Relaxed crystal structures

BaGa2Si2O8 (C2/c), relaxed in r2SCAN:
{"group": "C2/c", "cell": {"a": 13.498, "b": 13.242, "c": 8.751, "beta": 100.86}, "sites": [["Ba", "8f", 0.1862, 0.2498, 0.2159], ["Ga", "8f", 0.0762, 0.1239, 0.534], ["Ga", "8f", 0.1301, 0.434, 0.8861], ["Si", "8f", 0.0766, 0.3621, 0.5205], ["Si", "8f", 0.1444, 0.0706, 0.9047], ["O", "8f", 0.0447, 0.3676, 0.9917], ["O", "8f", 0.0604, 0.117, 0.997], ["O", "8f", 0.1073, 0.2496, 0.4691], ["O", "8f", 0.1159, 0.4308, 0.3895], ["O", "8f", 0.1356, 0.051, 0.3986], ["O", "8f", 0.1375, 0.3838, 0.6952], ["O", "8f", 0.1423, 0.1187, 0.7342], ["O", "8f", 0.2499, 0.116, 0.0043]]}

BaBe2(PO4)2 (P21/c), relaxed in r2SCAN:
{"group": "P2_1/a", "cell": {"a": 8.53, "b": 9.171, "c": 8.266, "beta": 89.9}, "sites": [["Ba", "4e", 0.396, 0.0868, 0.2449], ["Be", "4e", 0.2811, 0.4136, 0.074], ["Be", "4e", 0.0731, 0.1915, 0.5784], ["P", "4e", 0.2767, 0.409, 0.4338], ["P", "4e", 0.0765, 0.1935, 0.9322], ["O", "4e", 0.2093, 0.0846, 0.9709], ["O", "4e", 0.2041, 0.0708, 0.5262], ["O", "4e", 0.1392, 0.3504, 0.9592], ["O", "4e", 0.145, 0.3551, 0.5472], ["O", "4e", 0.4433, 0.3281, 0.0555], ["O", "4e", 0.4275, 0.3219, 0.4527], ["O", "4e", 0.4848, 0.6753, 0.2387], ["O", "4e", 0.218, 0.3835, 0.259]]}

BaBe2(PO4)2 (C2/c), relaxed in r2SCAN:
{"group": "C2/c", "cell": {"a": 12.579, "b": 12.317, "c": 8.36, "beta": 101.34}, "sites": [["Ba", "8f", 0.1854, 0.2497, 0.2262], ["Be", "8f", 0.0756, 0.1274, 0.5478], ["Be", "8f", 0.1334, 0.4393, 0.8939], ["P", "8f", 0.0761, 0.3679, 0.54], ["P", "8f", 0.1396, 0.062, 0.9044], ["O", "8f", 0.0472, 0.3718, 0.9784], ["O", "8f", 0.054, 0.1191, 0.983], ["O", "8f", 0.1107, 0.2504, 0.5081], ["O", "8f", 0.1147, 0.4329, 0.4053], ["O", "8f", 0.1275, 0.0611, 0.4114], ["O", "8f", 0.1357, 0.4014, 0.7095], ["O", "8f", 0.1371, 0.0999, 0.7298], ["O", "8f", 0.2494, 0.1036, 0.0028]]}

BaAl2Si2O8 (C2/c), relaxed in r2SCAN:
{"group": "C2/c", "cell": {"a": 13.309, "b": 13.078, "c": 8.657, "beta": 100.89}, "sites": [["Ba", "8f", 0.1857, 0.2499, 0.2175], ["Al", "8f", 0.0768, 0.1273, 0.534], ["Al", "8f", 0.1332, 0.433, 0.8908], ["Si", "8f", 0.0763, 0.3648, 0.5251], ["Si", "8f", 0.1416, 0.0689, 0.902], ["O", "8f", 0.0467, 0.3711, 0.9892], ["O", "8f", 0.0557, 0.1191, 0.9899], ["O", "8f", 0.1071, 0.25, 0.4764], ["O", "8f", 0.1176, 0.4356, 0.3969], ["O", "8f", 0.1311, 0.054, 0.4022], ["O", "8f", 0.1352, 0.3863, 0.7034], ["O", "8f", 0.1394, 0.1138, 0.7276], ["O", "8f", 0.2496, 0.1125, 0.0029]]}

BaAl2Si2O8 (C2/c), relaxed in HSE06:
{"group": "C2/c", "cell": {"a": 13.334, "b": 13.094, "c": 8.661, "beta": 100.9}, "sites": [["Ba", "8f", 0.1855, 0.2505, 0.2167], ["Al", "8f", 0.0766, 0.1278, 0.5346], ["Al", "8f", 0.1331, 0.4326, 0.8915], ["Si", "8f", 0.0761, 0.3646, 0.5257], ["Si", "8f", 0.1413, 0.0696, 0.9026], ["O", "8f", 0.0467, 0.3706, 0.9895], ["O", "8f", 0.0557, 0.1208, 0.9895], ["O", "8f", 0.1071, 0.2502, 0.4758], ["O", "8f", 0.1174, 0.4364, 0.399], ["O", "8f", 0.1299, 0.0529, 0.4041], ["O", "8f", 0.1344, 0.3855, 0.7042], ["O", "8f", 0.1393, 0.1139, 0.7281], ["O", "8f", 0.2494, 0.1128, 0.0031]]}

BaBe2(PO4)2 (C2/c), relaxed in r2SCAN:
{"group": "C2/c", "cell": {"a": 11.426, "b": 10.292, "c": 7.701, "beta": 131.46}, "sites": [["Ba", "4e", 0, 0.155, 0.25], ["Be", "8f", 0.1664, 0.3747, 0.1081], ["P", "8f", 0.1686, 0.3698, 0.7156], ["O", "8f", 0.0055, 0.3692, 0.4723], ["O", "8f", 0.1633, 0.3599, 0.9038], ["O", "8f", 0.2364, 0.0089, 0.2472], ["O", "8f", 0.2498, 0.2495, 0.7122]]}

BaMg2(PO4)2 (P21/c), relaxed in r2SCAN:
{"group": "P2_1/a", "cell": {"a": 9.289, "b": 9.748, "c": 8.596, "beta": 91.11}, "sites": [["Ba", "4e", 0.4047, 0.0857, 0.255], ["Mg", "4e", 0.2904, 0.4323, 0.0747], ["Mg", "4e", 0.0582, 0.1807, 0.583], ["P", "4e", 0.2591, 0.4111, 0.447], ["P", "4e", 0.0789, 0.2033, 0.9619], ["O", "4e", 0.2029, 0.1118, 0.0262], ["O", "4e", 0.1882, 0.0492, 0.4876], ["O", "4e", 0.1255, 0.3555, 0.9555], ["O", "4e", 0.1287, 0.3661, 0.544], ["O", "4e", 0.4519, 0.3083, 0.0735], ["O", "4e", 0.3813, 0.3053, 0.4568], ["O", "4e", 0.4638, 0.6486, 0.1992], ["O", "4e", 0.2041, 0.4238, 0.2775]]}
